Relaxed surfaces of InSb4Te7 (P-3m1)

Miller indices refer to the conventional cell with roughly a = 4.4 Å, c = 24.2 Å. A slab's termination, or an adsorbate's site, needn't be the most stable one. Unless it was free, the lattice is the bulk crystal's, which may come from another functional.

A (0001) slab with N added as an adsorbate (In3NSb12Te21), relaxed in RPBE with the first 30 atoms held:
37
Lattice="0 7.4211 0 -6.4268 3.7105 0 0 0 35.8186" pbc="T T F"
Te -4.285 2.474 5.852
Te 0 2.474 5.852
Te -2.142 6.184 5.852
Sb -2.142 1.237 7.586
Sb -4.285 4.947 7.586
Sb 0 4.947 7.586
Te 0 0 9.645
Te -2.142 3.711 9.645
Te -4.285 7.421 9.645
Sb -4.285 2.474 11.643
Sb 0 2.474 11.643
Sb -2.142 6.184 11.643
Te -2.142 1.237 13.371
Te -4.285 4.947 13.371
Te 0 4.947 13.371
Te 0 0 16.184
Te -2.142 3.711 16.184
Te -4.285 7.421 16.184
Sb -4.285 2.474 17.917
Sb 0 2.474 17.917
Sb -2.142 6.184 17.917
Te -2.142 1.237 19.912
Te -4.285 4.947 19.912
Te 0 4.947 19.912
In 0 0 21.791
In -2.142 3.711 21.791
In -4.285 7.421 21.791
Te -4.285 2.474 23.671
Te 0 2.474 23.671
Te -2.142 6.184 23.671
Sb -2.088 1.206 25.695
Sb -6.373 8.627 25.695
Sb -4.27 4.939 26.388
Te -0.222 7.314 27.558
Te -4.303 7.667 27.558
Te -1.55 3.368 27.786
N -3.245 4.347 28.03

A (0001) slab with N added as an adsorbate (In3NSb12Te21), relaxed in RPBE with the first 30 atoms held:
37
Lattice="0 7.4211 0 -6.4268 3.7105 0 0 0 35.8186" pbc="T T F"
Te 0 0 5.842
Te -2.142 3.711 5.842
Te -4.285 7.421 5.842
Sb -2.142 1.237 7.578
Sb -4.285 4.947 7.578
Sb 0 4.947 7.578
Te -4.285 2.474 9.648
Te 0 2.474 9.648
Te -2.142 6.184 9.648
In 0 0 11.527
In -2.142 3.711 11.527
In -4.285 7.421 11.527
Te -2.142 1.237 13.407
Te -4.285 4.947 13.407
Te 0 4.947 13.407
Sb -4.285 2.474 15.401
Sb 0 2.474 15.401
Sb -2.142 6.184 15.401
Te 0 0 17.134
Te -2.142 3.711 17.134
Te -4.285 7.421 17.134
Te -2.142 1.237 19.948
Te -4.285 4.947 19.948
Te 0 4.947 19.948
Sb -4.285 2.474 21.676
Sb 0 2.474 21.676
Sb -2.142 6.184 21.676
Te 0 0 23.673
Te -2.142 3.711 23.673
Te -4.285 7.421 23.673
Sb -2.08 1.27 25.681
Sb -6.361 8.685 25.677
Sb -4.241 4.952 26.346
Te -0.192 2.567 27.532
Te -4.299 9.671 27.536
Te -1.544 6.526 27.797
N -3.221 5.503 28.015

A (0001) slab with N added as an adsorbate (In3NSb12Te21), relaxed in RPBE with the first 30 atoms held:
37
Lattice="0 7.4211 0 -6.4268 3.7105 0 0 0 35.8186" pbc="T T F"
Te -4.285 2.474 5.852
Te 0 2.474 5.852
Te -2.142 6.184 5.852
Sb -2.142 1.237 7.586
Sb -4.285 4.947 7.586
Sb 0 4.947 7.586
Te 0 0 9.645
Te -2.142 3.711 9.645
Te -4.285 7.421 9.645
Sb -4.285 2.474 11.643
Sb 0 2.474 11.643
Sb -2.142 6.184 11.643
Te -2.142 1.237 13.371
Te -4.285 4.947 13.371
Te 0 4.947 13.371
Te 0 0 16.184
Te -2.142 3.711 16.184
Te -4.285 7.421 16.184
Sb -4.285 2.474 17.917
Sb 0 2.474 17.917
Sb -2.142 6.184 17.917
Te -2.142 1.237 19.912
Te -4.285 4.947 19.912
Te 0 4.947 19.912
In 0 0 21.791
In -2.142 3.711 21.791
In -4.285 7.421 21.791
Te -4.285 2.474 23.671
Te 0 2.474 23.671
Te -2.142 6.184 23.671
N -3.719 2.8 25.755
Sb -1.892 1.725 26.485
Sb -3.737 4.92 26.485
Sb -5.559 9.159 26.638
Te -1.614 4.015 28.241
Te -5.872 4.05 28.316
Te -3.714 7.732 28.316
